Relaxed surfaces of Sc3Zr2Sb3 (P63/mcm)

Miller indices refer to the conventional cell with roughly a = 8.5 Å, c = 5.9 Å. A slab's termination, or an adsorbate's site, needn't be the most stable one. Unless it was free, the lattice is the bulk crystal's, which may come from another functional.

A (0001) slab with O added as an adsorbate (1 O, 12 Sb, 12 Sc and 8 Zr atoms), relaxed in RPBE with the first 23 atoms held:
33
Lattice="8.5867 0 0 -4.2933 7.4363 0 0 0 26.7832" pbc="T T F"
Zr 0 4.958 6.43
Sb 3.284 0.044 7.469
Sb 6.906 2.822 7.469
Sb 2.69 4.57 7.469
Sc 1.119 2.007 7.952
Sc -3.115 5.464 7.952
Sc 1.996 7.402 7.952
Zr 4.293 2.479 9.067
Zr 0 4.958 9.176
Sc -1.096 1.921 10.644
Sc 3.178 5.526 10.644
Sc -2.081 7.425 10.644
Sb 5.27 0.027 10.692
Sb 1.682 2.859 10.692
Sb 5.928 4.551 10.692
Zr 0 4.958 12.114
Zr 4.293 2.479 12.17
Sc 6.375 0.011 13.639
Sc 1.116 1.91 13.639
Sb -1.635 2.886 13.591
Sb 2.612 4.578 13.591
Sc 5.39 5.515 13.639
Sb -0.977 7.409 13.591
Zr 4.293 2.479 15.071
Zr 0.001 4.959 15.209
Sc 1.913 0.041 16.4
Sc 7.595 1.636 16.401
Sc 3.371 5.756 16.401
Sb 1.719 3.072 16.785
Sb -2.492 4.409 16.785
Sb 0.771 7.389 16.787
O 4.293 7.435 17.087
Zr 4.293 2.479 17.87

A (0001) slab (12 Sb, 12 Sc and 8 Zr atoms), relaxed in RPBE with the first 23 atoms held:
32
Lattice="8.5867 0 0 -4.2933 7.4363 0 0 0 26.7832" pbc="T T F"
Zr 0 4.958 6.43
Sb 3.284 0.044 7.469
Sb 6.906 2.822 7.469
Sb 2.69 4.57 7.469
Sc 1.119 2.007 7.952
Sc -3.115 5.464 7.952
Sc 1.996 7.402 7.952
Zr 4.293 2.479 9.067
Zr 0 4.958 9.176
Sc -1.096 1.921 10.644
Sc 3.178 5.526 10.644
Sc -2.081 7.425 10.644
Sb 5.27 0.027 10.692
Sb 1.682 2.859 10.692
Sb 5.928 4.551 10.692
Zr 0 4.958 12.114
Zr 4.293 2.479 12.17
Sc 6.375 0.011 13.639
Sc 1.116 1.91 13.639
Sb -1.635 2.886 13.591
Sb 2.612 4.578 13.591
Sc 5.39 5.515 13.639
Sb -0.977 7.409 13.591
Zr 4.293 2.479 15.108
Zr 0 4.958 15.212
Sc 2.298 0.037 16.329
Sc 7.406 1.973 16.329
Sc 3.176 5.429 16.329
Sb 1.601 2.869 16.819
Sb -2.61 4.616 16.819
Sb 1.008 7.389 16.819
Zr 4.293 2.48 17.853
